Relaxed structures from a DFT study of these cases:
- interstitial H in Pd2Si (P-62m)
- a neutral Pd vacancy in Pd2Si (P-62m); the lowest of the inequivalent Pd sites
- H trapped at a vacancy of Pd in Pd2Si (P-62m); the lowest of the inequivalent Pd sites
- a neutral Si vacancy in Pd2Si (P-62m); the lowest of the inequivalent Si sites
- H trapped at a vacancy of Si in Pd2Si (P-62m); the lowest of the inequivalent Si sites
- H migration by the interstitial mechanism in Pd2Si (P-62m)

They can include metastable forms, forms that only their symmetry keeps from distorting, and reference structures, such as a clean host or a free molecule. Many lattices were held, and may come from another functional. Learned potentials proposed many of the starting structures, and made any amorphous part.

A supercell (1 H, 72 Pd and 36 Si atoms), relaxed in r2SCAN:
109
Lattice="0 -11.2138 0 -9.7114 -5.6069 0 0 0 -14.034" pbc="T T T"
Si -6.451 -14.934 -13.997
Pd -5.578 -12.676 -14.002
Pd -1.714 -11.26 -13.998
Si -3.249 -9.363 -13.988
Si -6.473 -7.469 -14.026
Pd -8.853 -7.098 -14.012
Pd -2.394 -7.099 -13.997
Si -3.227 -1.892 -14.015
Si -0.035 -7.412 -13.857
Si -9.701 -16.808 -12.28
Pd -7.731 -13.433 -12.292
Si -6.472 -11.199 -12.273
Pd -3.927 -11.165 -12.258
Pd -7.74 -9.009 -12.273
Pd -1.275 -9.03 -12.283
Pd -4.544 -7.802 -12.272
Si -3.246 -5.588 -12.27
Pd -7.184 -5.528 -12.307
Pd -0.698 -5.54 -12.268
Pd -4.476 -3.394 -12.273
Pd -1.253 -2.243 -12.263
Pd -8.865 -15.321 -10.51
Si -6.479 -14.947 -10.508
Pd -5.612 -12.699 -10.535
Pd -8.194 -11.223 -10.529
Pd -1.712 -11.227 -10.527
Pd -5.627 -9.725 -10.502
Si -3.243 -9.353 -10.511
Si -9.703 -9.333 -10.506
Si -6.473 -7.472 -10.526
Si -0.008 -7.472 -10.503
Pd -8.834 -7.077 -10.539
Pd -2.383 -7.1 -10.545
Pd -4.965 -5.603 -10.531
Pd -2.382 -4.124 -10.491
Si -3.233 -1.873 -10.514
Pd -7.735 -13.418 -8.77
Si -6.479 -11.225 -8.771
Pd -3.928 -11.22 -8.771
Pd -7.771 -9.013 -8.771
Pd -1.301 -9.019 -8.771
Pd -4.514 -7.801 -8.771
Si -9.709 -5.612 -8.771
Pd -7.167 -5.596 -8.77
Si -3.248 -5.626 -8.771
Pd -0.694 -5.634 -8.771
Pd -4.527 -3.406 -8.771
Pd -1.237 -2.21 -8.771
Pd -2.382 -4.124 -7.051
Pd -8.865 -15.322 -7.031
Si -6.479 -14.947 -7.033
Pd -5.612 -12.699 -7.006
Pd -8.194 -11.223 -7.012
Pd -1.712 -11.227 -7.015
Pd -5.627 -9.725 -7.04
Si -3.243 -9.352 -7.03
Si -9.703 -9.333 -7.036
Si -6.473 -7.473 -7.016
Si -0.008 -7.472 -7.039
Pd -8.834 -7.077 -7.002
Pd -2.383 -7.1 -6.996
Pd -4.966 -5.603 -7.01
Si -3.233 -1.873 -7.027
Si -9.701 -16.809 -5.261
Pd -7.732 -13.432 -5.25
Si -6.473 -11.199 -5.269
Pd -3.927 -11.164 -5.283
Pd -7.74 -9.01 -5.268
Pd -1.276 -9.03 -5.258
Pd -4.543 -7.803 -5.27
Si -3.245 -5.588 -5.271
Pd -0.698 -5.541 -5.274
Pd -4.475 -3.394 -5.268
Pd -1.253 -2.243 -5.279
Pd -7.184 -5.529 -5.235
Si -0.034 -7.412 -3.683
Si -3.249 -9.363 -3.553
Si -6.453 -14.933 -3.545
Pd -5.578 -12.676 -3.54
Pd -1.714 -11.26 -3.543
Pd -8.181 -11.227 -3.497
Pd -5.622 -9.721 -3.506
Si -9.703 -9.358 -3.489
Si -6.473 -7.469 -3.515
Pd -8.854 -7.098 -3.53
Pd -2.394 -7.099 -3.544
Pd -4.955 -5.597 -3.509
Pd -2.373 -4.14 -3.485
Si -3.228 -1.892 -3.526
Pd -8.889 -15.294 -3.431
H -9.027 -14.453 -1.754
Pd -7.567 -13.465 -1.753
Si -6.437 -11.204 -1.754
Pd -3.911 -11.2 -1.754
Pd -1.529 -9.116 -1.754
Pd -7.758 -9.013 -1.754
Pd -4.52 -7.803 -1.753
Pd -7.169 -5.693 -1.753
Pd -0.688 -5.712 -1.754
Si -3.237 -5.636 -1.754
Pd -4.508 -3.393 -1.754
Pd -1.264 -2.236 -1.754
Si -0.054 -0.088 -1.754
Pd -8.889 -15.294 -0.077
Pd -8.181 -11.227 -0.01
Pd -5.622 -9.721 -0.001
Si -9.703 -9.358 -0.018
Pd -4.955 -5.597 0.001
Pd -2.373 -4.14 -0.022

A supercell (1 H, 72 Pd and 36 Si atoms), relaxed in r2SCAN:
109
Lattice="0 -11.2138 0 -9.7114 -5.6069 0 0 0 -14.034" pbc="T T T"
Pd -8.849 -15.328 -14.03
Si -3.243 -13.075 -14.005
Pd -1.719 -11.178 -14
Pd -5.593 -9.744 -14.011
Si -3.238 -9.333 -14.01
Si -6.465 -7.473 -13.997
Pd -2.373 -4.127 -14.016
Si -0.02 -3.78 -13.907
Pd -7.745 -13.42 -12.278
Si -6.473 -11.229 -12.275
Pd -3.932 -11.244 -12.265
Pd -7.733 -9.005 -12.285
Pd -1.244 -8.98 -12.267
Pd -4.522 -7.801 -12.274
Pd -0.697 -5.656 -12.271
Si -9.703 -5.607 -12.28
Pd -7.172 -5.625 -12.294
Si -3.245 -5.614 -12.275
Pd -4.51 -3.397 -12.278
Pd -1.289 -2.19 -12.277
Pd -8.839 -15.346 -10.53
Si -3.239 -13.081 -10.52
Pd -5.623 -12.707 -10.511
Pd -8.195 -11.212 -10.528
Pd -1.715 -11.204 -10.526
Pd -5.617 -9.73 -10.532
Si -3.239 -9.345 -10.524
Si -6.476 -7.471 -10.522
Si 0 -7.486 -10.518
Pd -8.861 -7.103 -10.524
Pd -2.394 -7.099 -10.509
Pd -4.958 -5.595 -10.526
Pd -2.373 -4.124 -10.536
Si -6.472 -3.736 -10.527
Si 0 -3.742 -10.521
Pd -7.763 -13.417 -8.77
Si -6.48 -11.21 -8.773
Pd -3.931 -11.208 -8.775
Pd -7.736 -9.008 -8.773
Pd -1.24 -9.002 -8.775
Pd -4.546 -7.799 -8.777
Si -9.709 -5.608 -8.775
Pd -7.166 -5.619 -8.775
Si -3.243 -5.595 -8.771
Pd -0.696 -5.613 -8.773
Pd -4.483 -3.396 -8.766
Pd -1.294 -2.199 -8.77
Si -9.709 -9.347 -7.071
Pd -8.836 -15.349 -7.015
Si -3.239 -13.081 -7.031
Pd -5.622 -12.703 -7.029
Pd -8.197 -11.21 -7.014
Pd -1.716 -11.199 -7.024
Pd -5.614 -9.732 -7.02
Si -3.241 -9.347 -7.032
Si -6.476 -7.472 -7.039
Si 0 -7.493 -7.049
Pd -8.863 -7.101 -7.026
Pd -2.401 -7.105 -7.045
Pd -4.962 -5.599 -7.015
Pd -2.364 -4.131 -6.996
Si -6.472 -3.736 -7.013
Si -9.709 -16.81 -5.267
Pd -7.743 -13.424 -5.263
Si -6.468 -11.227 -5.268
Pd -3.926 -11.232 -5.276
Pd -7.71 -8.994 -5.272
Pd -1.243 -8.975 -5.274
Pd -4.519 -7.811 -5.267
Pd -0.7 -5.735 -5.274
Si -3.251 -5.628 -5.266
Pd -4.514 -3.403 -5.267
Pd -1.302 -2.17 -5.272
Pd -7.18 -5.646 -5.241
Si -0.028 -3.806 -3.805
Pd -8.851 -15.337 -3.509
Si -6.473 -14.949 -3.504
Si -3.24 -13.073 -3.534
Pd -5.617 -12.703 -3.507
Pd -8.188 -11.19 -3.502
Pd -1.714 -11.18 -3.53
Pd -5.598 -9.743 -3.524
Si -3.239 -9.338 -3.515
Si -6.459 -7.476 -3.529
Si -0.002 -7.473 -3.476
Pd -8.885 -7.132 -3.482
Pd -2.401 -7.099 -3.494
Pd -4.954 -5.599 -3.502
Pd -2.363 -4.124 -3.534
H -9.195 -8.282 -2.126
Pd -7.758 -13.407 -1.761
Si -6.451 -11.218 -1.753
Pd -3.917 -11.215 -1.754
Pd -4.536 -7.808 -1.75
Pd -7.179 -5.593 -1.751
Si -3.229 -5.593 -1.755
Pd -0.693 -5.615 -1.753
Pd -4.481 -3.393 -1.76
Si -0.037 -11.167 -1.745
Pd -7.612 -8.951 -1.723
Pd -1.268 -8.993 -1.749
Pd -1.451 -2.118 -1.732
Pd -5.62 -12.706 -0.006
Pd -8.186 -11.204 -0.008
Si -0.003 -7.465 -0.016
Pd -8.883 -7.118 -0.017
Pd -2.394 -7.093 -0.003
Pd -4.954 -5.598 -0.005
Si -6.472 -3.738 -0.013

A supercell (1 H, 71 Pd and 36 Si atoms), relaxed in r2SCAN:
108
Lattice="0 -11.2138 0 -9.7114 -5.6069 0 0 0 -14.034" pbc="T T T"
Pd -8.846 -15.36 -13.978
Pd -5.618 -12.688 -14.009
Pd -5.62 -9.74 -14.001
Si -6.47 -7.473 -13.984
Si -0.042 -7.536 -13.954
Pd -8.843 -7.07 -13.989
Pd -4.96 -5.605 -14.023
Si -6.471 -3.738 -13.987
Si -0.04 -3.678 -13.962
Pd -7.813 -13.342 -12.324
Si -6.525 -11.216 -12.303
Pd -3.912 -11.213 -12.275
Si -0.056 -11.22 -12.269
Pd -7.82 -9.088 -12.326
Pd -1.356 -9.05 -12.296
Pd -4.51 -7.805 -12.278
Si -3.22 -5.608 -12.298
Pd -0.684 -5.608 -12.345
Pd -4.5 -3.402 -12.279
Pd -1.339 -2.177 -12.294
Pd -7.153 -5.608 -12.248
Pd -8.865 -15.323 -10.561
Pd -5.644 -12.703 -10.55
Pd -5.644 -9.727 -10.557
Pd -8.857 -7.104 -10.55
Si -3.257 -13.086 -10.521
Pd -8.208 -11.214 -10.498
Pd -1.73 -11.218 -10.481
Si -3.258 -9.346 -10.521
Si -6.472 -7.47 -10.528
Si -0.007 -7.473 -10.506
Pd -2.373 -7.092 -10.541
Pd -4.942 -5.605 -10.51
Pd -2.369 -4.129 -10.54
Si -6.475 -3.741 -10.53
Si -0.003 -3.739 -10.502
Pd -7.745 -13.439 -8.771
Si -6.471 -11.213 -8.771
Pd -3.968 -11.21 -8.771
Pd -7.728 -8.987 -8.771
Pd -1.252 -8.991 -8.771
Pd -4.501 -7.833 -8.771
Si -9.693 -5.602 -8.771
Pd -7.184 -5.587 -8.771
Si -3.228 -5.609 -8.771
Pd -0.709 -5.611 -8.771
Pd -4.487 -3.379 -8.771
Pd -1.254 -2.226 -8.771
Pd -1.73 -11.218 -7.061
Pd -8.865 -15.323 -6.981
Si -3.257 -13.086 -7.021
Pd -5.643 -12.703 -6.992
Pd -8.208 -11.214 -7.044
Pd -5.644 -9.727 -6.986
Si -3.258 -9.346 -7.021
Si -6.473 -7.47 -7.014
Si -0.007 -7.473 -7.036
Pd -8.857 -7.104 -6.992
Pd -2.373 -7.092 -7.001
Pd -4.942 -5.605 -7.033
Pd -2.369 -4.129 -7.002
Si -6.475 -3.741 -7.013
Si -0.003 -3.739 -7.041
Pd -3.912 -11.213 -5.268
Si -0.056 -11.22 -5.273
Pd -4.51 -7.805 -5.265
Pd -7.153 -5.608 -5.295
Pd -4.5 -3.403 -5.263
Pd -7.811 -13.343 -5.219
Si -6.525 -11.216 -5.239
Pd -7.819 -9.087 -5.217
Pd -1.356 -9.05 -5.247
Si -3.221 -5.607 -5.244
Pd -0.684 -5.608 -5.197
Pd -1.338 -2.178 -5.249
Pd -8.846 -15.36 -3.564
Si -6.47 -7.474 -3.559
Si -0.041 -7.536 -3.59
Pd -8.843 -7.069 -3.553
Si -6.471 -3.738 -3.555
Si -0.039 -3.678 -3.581
Pd -5.618 -12.688 -3.533
Pd -5.62 -9.74 -3.542
Si -3.236 -9.342 -3.48
Pd -2.386 -7.08 -3.454
Pd -4.96 -5.605 -3.519
Pd -2.383 -4.139 -3.454
Si -3.234 -1.875 -3.478
Pd -1.713 -11.217 -3.439
Pd -8.33 -11.214 -3.264
Pd -7.615 -13.566 -1.754
H -9.225 -11.219 -1.755
Si -6.4 -11.21 -1.754
Pd -3.937 -11.203 -1.754
Pd -7.602 -8.864 -1.754
Pd -1.122 -8.924 -1.754
Pd -4.55 -7.819 -1.754
Si -9.652 -5.602 -1.754
Pd -7.16 -5.598 -1.754
Si -3.279 -5.609 -1.754
Pd -4.539 -3.394 -1.754
Pd -1.139 -2.284 -1.754
Pd -8.329 -11.215 -0.244
Pd -1.714 -11.217 -0.069
Pd -2.386 -7.08 -0.055
Pd -2.383 -4.139 -0.055
Si -3.236 -9.341 -0.028
Si -3.235 -1.876 -0.031

A supercell (1 H, 71 Pd and 36 Si atoms), relaxed in r2SCAN:
108
Lattice="0 -11.2138 0 -9.7114 -5.6069 0 0 0 -14.034" pbc="T T T"
Pd -8.836 -15.354 -14.001
Si -9.71 -13.104 -13.995
Si -6.466 -7.489 -14.011
Pd -8.822 -7.064 -14
Pd -4.96 -5.624 -13.973
Si -6.478 -3.75 -13.974
Si -9.657 -9.3 -13.864
Pd -7.767 -13.406 -12.272
Si -6.463 -11.215 -12.285
Pd -3.928 -11.229 -12.299
Si -0.032 -11.207 -12.274
Pd -7.676 -8.99 -12.27
Pd -1.31 -9.015 -12.304
Pd -4.469 -7.85 -12.281
Si -3.196 -5.611 -12.296
Pd -0.703 -5.611 -12.325
Pd -4.435 -3.379 -12.303
Pd -1.312 -2.195 -12.309
Pd -7.167 -5.587 -12.235
Pd -8.875 -15.331 -10.521
Si -9.709 -13.078 -10.511
Pd -5.628 -12.718 -10.535
Pd -8.197 -11.201 -10.541
Pd -1.727 -11.22 -10.525
Pd -5.6 -9.744 -10.511
Si -3.234 -9.342 -10.52
Si -6.461 -7.475 -10.514
Pd -8.862 -7.101 -10.534
Pd -2.366 -7.088 -10.526
Pd -4.936 -5.606 -10.549
Pd -2.364 -4.127 -10.519
Si -6.479 -3.75 -10.527
Si 0.001 -3.736 -10.497
Si -3.248 -1.877 -10.512
Pd -7.762 -13.41 -8.77
Pd -3.932 -11.256 -8.77
Si -6.479 -11.23 -8.77
Pd -7.726 -9.002 -8.771
Pd -1.296 -9.02 -8.771
Pd -4.509 -7.802 -8.77
Pd -7.162 -5.599 -8.77
Si -3.241 -5.608 -8.77
Pd -0.685 -5.609 -8.77
Pd -4.511 -3.413 -8.77
Pd -1.278 -2.203 -8.77
Si -0.005 -0.007 -8.77
Pd -8.875 -15.331 -7.019
Si -9.709 -13.078 -7.03
Pd -5.628 -12.718 -7.005
Pd -8.197 -11.201 -7
Pd -1.727 -11.22 -7.016
Pd -5.6 -9.744 -7.03
Si -3.234 -9.342 -7.02
Si -6.461 -7.475 -7.026
Pd -8.862 -7.101 -7.007
Pd -2.366 -7.088 -7.015
Pd -4.936 -5.606 -6.992
Pd -2.364 -4.127 -7.021
Si -6.479 -3.75 -7.014
Si 0.001 -3.736 -7.044
Si -3.248 -1.877 -7.028
Pd -7.767 -13.406 -5.269
Si -6.463 -11.215 -5.255
Si -0.032 -11.207 -5.266
Pd -7.676 -8.99 -5.27
Pd -4.469 -7.85 -5.26
Pd -7.167 -5.587 -5.306
Pd -3.928 -11.229 -5.241
Pd -1.31 -9.014 -5.237
Si -3.196 -5.611 -5.244
Pd -0.703 -5.612 -5.216
Pd -4.436 -3.379 -5.237
Pd -1.312 -2.194 -5.232
Si -9.657 -9.3 -3.678
Pd -4.96 -5.624 -3.568
Si -6.478 -3.75 -3.567
Pd -8.836 -15.354 -3.54
Si -9.71 -13.104 -3.546
Si -3.254 -13.073 -3.5
Pd -5.654 -12.715 -3.497
Pd -8.229 -11.205 -3.504
Pd -1.714 -11.211 -3.457
Pd -5.62 -9.743 -3.479
Si -3.228 -9.341 -3.458
Si -6.466 -7.49 -3.529
Pd -8.822 -7.064 -3.541
Pd -2.367 -7.074 -3.44
Pd -2.353 -4.138 -3.411
Pd -7.873 -13.381 -1.753
Pd -3.952 -11.275 -1.753
Si -6.541 -11.226 -1.753
Pd -7.839 -9.03 -1.754
Pd -1.156 -8.949 -1.753
Pd -4.559 -7.808 -1.753
Si -3.353 -5.655 -1.754
Si -9.653 -5.593 -1.753
Pd -7.135 -5.591 -1.754
H -1.536 -3.981 -1.754
Pd -4.652 -3.474 -1.753
Pd -1.154 -2.235 -1.754
Pd -2.367 -7.074 -0.067
Pd -2.353 -4.137 -0.097
Si -3.254 -13.074 -0.007
Pd -5.653 -12.716 -0.01
Pd -8.229 -11.205 -0.002
Pd -1.714 -11.211 -0.05
Pd -5.62 -9.743 -0.028
Si -3.229 -9.341 -0.048

A supercell (1 H, 72 Pd and 35 Si atoms), relaxed in r2SCAN:
108
Lattice="0 -11.2138 0 -9.7114 -5.6069 0 0 0 -14.034" pbc="T T T"
Si -9.693 -13.051 -14.013
Pd -1.717 -11.161 -14.032
Pd -5.63 -9.72 -14.006
Si -3.247 -9.319 -14.015
Si -6.578 -7.503 -13.986
Pd -2.369 -7.074 -13.999
Pd -4.986 -5.654 -14.029
Si -3.2 -1.881 -14.03
H -9.232 -10.02 -13.187
Pd -7.738 -13.405 -12.287
Si -6.492 -11.211 -12.291
Pd -3.925 -11.19 -12.274
Pd -1.207 -8.972 -12.278
Pd -4.475 -7.829 -12.267
Pd -7.199 -5.717 -12.293
Si -3.213 -5.553 -12.308
Pd -0.654 -5.508 -12.27
Pd -4.505 -3.405 -12.298
Si -0.02 -0.039 -12.3
Pd -7.774 -9.011 -12.24
Pd -1.47 -2.124 -12.231
Pd -8.81 -15.362 -10.551
Pd -2.35 -7.053 -10.553
Pd -4.963 -5.627 -10.558
Si -6.453 -3.746 -10.562
Si -9.688 -13.098 -10.536
Si -3.24 -13.042 -10.498
Pd -5.613 -12.697 -10.544
Pd -8.19 -11.229 -10.486
Pd -1.716 -11.125 -10.498
Pd -5.619 -9.736 -10.519
Si -3.244 -9.296 -10.546
Si -6.514 -7.496 -10.546
Pd -8.922 -7.114 -10.519
Pd -2.413 -4.109 -10.496
Si -0.037 -3.744 -10.484
Si -9.7 -16.797 -8.773
Pd -7.711 -13.454 -8.77
Si -6.465 -11.231 -8.769
Pd -3.928 -11.237 -8.764
Pd -7.76 -9.002 -8.774
Pd -1.163 -8.92 -8.776
Pd -4.485 -7.82 -8.793
Pd -7.162 -5.687 -8.784
Si -3.26 -5.611 -8.776
Pd -0.697 -5.563 -8.759
Pd -4.59 -3.432 -8.774
Pd -1.359 -2.148 -8.768
Pd -8.806 -15.353 -7.006
Si -9.698 -13.082 -7.015
Si -3.234 -13.049 -7.011
Pd -5.62 -12.706 -6.996
Pd -8.189 -11.215 -7.032
Pd -1.707 -11.138 -7.029
Pd -5.617 -9.733 -7.035
Si -3.247 -9.316 -7.026
Si -6.506 -7.49 -7.024
Pd -8.905 -7.105 -7.024
Pd -2.382 -7.081 -7.019
Pd -4.965 -5.625 -7.012
Pd -2.412 -4.107 -7.029
Si -6.456 -3.749 -7
Si -0.025 -3.748 -6.953
Si -6.494 -11.207 -5.266
Pd -3.922 -11.218 -5.286
Pd -7.729 -8.979 -5.286
Pd -1.183 -8.946 -5.273
Pd -4.52 -7.814 -5.286
Si -9.709 -5.606 -5.261
Si -3.236 -5.589 -5.264
Pd -0.684 -5.598 -5.274
Pd -1.384 -2.151 -5.282
Pd -7.773 -13.394 -5.239
Pd -7.175 -5.69 -5.244
Pd -4.53 -3.418 -5.24
Pd -5.597 -9.742 -3.551
Pd -2.407 -7.095 -3.551
Pd -8.816 -15.348 -3.487
Si -9.7 -13.081 -3.524
Si -3.239 -13.056 -3.535
Pd -5.614 -12.693 -3.504
Pd -8.191 -11.162 -3.487
Pd -1.713 -11.133 -3.54
Si -3.245 -9.321 -3.527
Si -6.502 -7.489 -3.541
Pd -8.932 -7.131 -3.508
Pd -4.96 -5.635 -3.496
Pd -2.369 -4.13 -3.488
Si -6.456 -3.744 -3.48
Si -0.025 -3.747 -3.127
Si -6.457 -11.184 -1.751
Pd -3.922 -11.171 -1.758
Pd -1.238 -8.963 -1.758
Pd -7.6 -8.894 -1.793
Pd -4.465 -7.856 -1.754
Pd -0.694 -5.782 -1.802
Pd -7.19 -5.715 -1.75
Pd -4.538 -3.431 -1.754
Pd -1.463 -2.095 -1.805
Pd -7.753 -13.386 -1.746
Si -3.237 -5.627 -1.737
Si -0.014 -0.01 -1.741
Pd -8.821 -15.33 -0.002
Pd -5.593 -12.698 -0.007
Pd -8.202 -11.158 -0.042
Pd -8.979 -7.162 -0.011
Pd -2.34 -4.134 -0.048
Si -6.454 -3.748 -0.03

A supercell (1 H, 72 Pd and 35 Si atoms), relaxed in r2SCAN:
108
Lattice="0 -11.2138 0 -9.7114 -5.6069 0 0 0 -14.034" pbc="T T T"
Si -6.483 -14.938 -14.027
Pd -5.585 -12.706 -14.031
Pd -8.243 -11.024 -14.022
Pd -5.588 -9.741 -14.03
Si -3.226 -9.36 -14.028
Si -6.484 -7.457 -14.031
Pd -8.925 -7.218 -14.02
Pd -2.408 -7.107 -14.031
Pd -4.957 -5.581 -14.032
Pd -2.273 -4.179 -14.025
Pd -7.8 -13.338 -12.338
Si -6.473 -11.193 -12.293
Pd -3.912 -11.21 -12.26
Pd -1.304 -9.023 -12.275
Pd -4.542 -7.806 -12.271
Pd -7.188 -5.653 -12.302
Si -3.213 -5.605 -12.29
Pd -4.434 -3.379 -12.281
Si -0.012 -0.037 -12.303
Pd -7.573 -8.892 -12.217
Pd -0.684 -5.784 -12.225
Pd -1.421 -2.15 -12.223
Si -9.706 -9.344 -10.78
Pd -8.844 -15.328 -10.569
Si -6.479 -14.947 -10.571
Pd -5.63 -12.711 -10.547
Pd -8.183 -11.175 -10.535
Pd -1.704 -11.184 -10.485
Pd -5.583 -9.755 -10.48
Si -3.237 -9.358 -10.501
Si -6.473 -7.473 -10.479
Si -0.01 -7.473 -10.506
Pd -8.888 -7.106 -10.528
Pd -2.432 -7.119 -10.491
Pd -4.956 -5.585 -10.544
Pd -2.339 -4.157 -10.514
Si -3.231 -1.875 -10.496
Pd -7.767 -13.411 -8.79
Pd -3.923 -11.262 -8.751
Si -6.483 -11.228 -8.768
Pd -7.743 -8.994 -8.754
Pd -1.225 -8.982 -8.759
Pd -4.575 -7.779 -8.752
Pd -0.678 -5.669 -8.759
Si -9.697 -5.6 -8.773
Pd -7.167 -5.608 -8.797
Si -3.242 -5.602 -8.765
Pd -4.475 -3.381 -8.782
Pd -1.298 -2.198 -8.752
Pd -8.832 -15.337 -7.019
Si -6.476 -14.944 -7.017
Pd -5.627 -12.716 -7.014
Pd -8.185 -11.22 -7.013
Pd -1.704 -11.193 -7.004
Pd -5.613 -9.746 -7.012
Si -3.245 -9.358 -7.008
Si -9.7 -9.344 -7.039
Si -6.483 -7.479 -7.014
Si -0.01 -7.475 -7.016
Pd -8.855 -7.079 -7.013
Pd -2.417 -7.112 -7.012
Pd -4.966 -5.578 -7.018
Pd -2.362 -4.14 -7.012
Si -3.222 -1.875 -7.012
Si -6.478 -11.231 -5.259
Pd -3.931 -11.244 -5.265
Pd -7.767 -9.007 -5.274
Pd -1.212 -8.972 -5.265
Pd -4.581 -7.777 -5.271
Pd -0.68 -5.662 -5.267
Si -9.689 -5.595 -5.253
Si -3.25 -5.606 -5.264
Pd -4.476 -3.381 -5.25
Pd -1.279 -2.21 -5.267
Pd -7.756 -13.424 -5.241
Pd -7.162 -5.601 -5.236
Pd -8.844 -15.334 -3.455
Si -6.478 -14.945 -3.458
Pd -5.624 -12.71 -3.48
Pd -8.182 -11.191 -3.507
Pd -1.704 -11.185 -3.547
Pd -5.61 -9.742 -3.534
Si -3.248 -9.358 -3.52
Si -6.475 -7.465 -3.536
Si -0.012 -7.479 -3.515
Pd -8.878 -7.107 -3.503
Pd -2.432 -7.119 -3.533
Pd -4.954 -5.581 -3.479
Pd -2.349 -4.161 -3.517
Si -3.227 -1.875 -3.531
Si -0.001 -3.744 -3.394
Pd -3.916 -11.195 -1.77
Pd -1.31 -9.028 -1.756
Pd -7.625 -8.93 -1.774
Pd -4.544 -7.802 -1.752
Pd -0.674 -5.78 -1.799
Pd -1.415 -2.157 -1.812
Pd -7.787 -13.352 -1.703
Si -6.482 -11.2 -1.731
Pd -7.187 -5.658 -1.725
Si -3.203 -5.601 -1.734
Pd -4.427 -3.375 -1.744
Si -0.012 -0.049 -1.726
H -8.716 -9.291 -0.333
Pd -8.866 -15.32 -0.002
Si -9.71 -13.018 -0.001
Pd -1.712 -11.229 0
Si -3.181 -1.934 -0.004
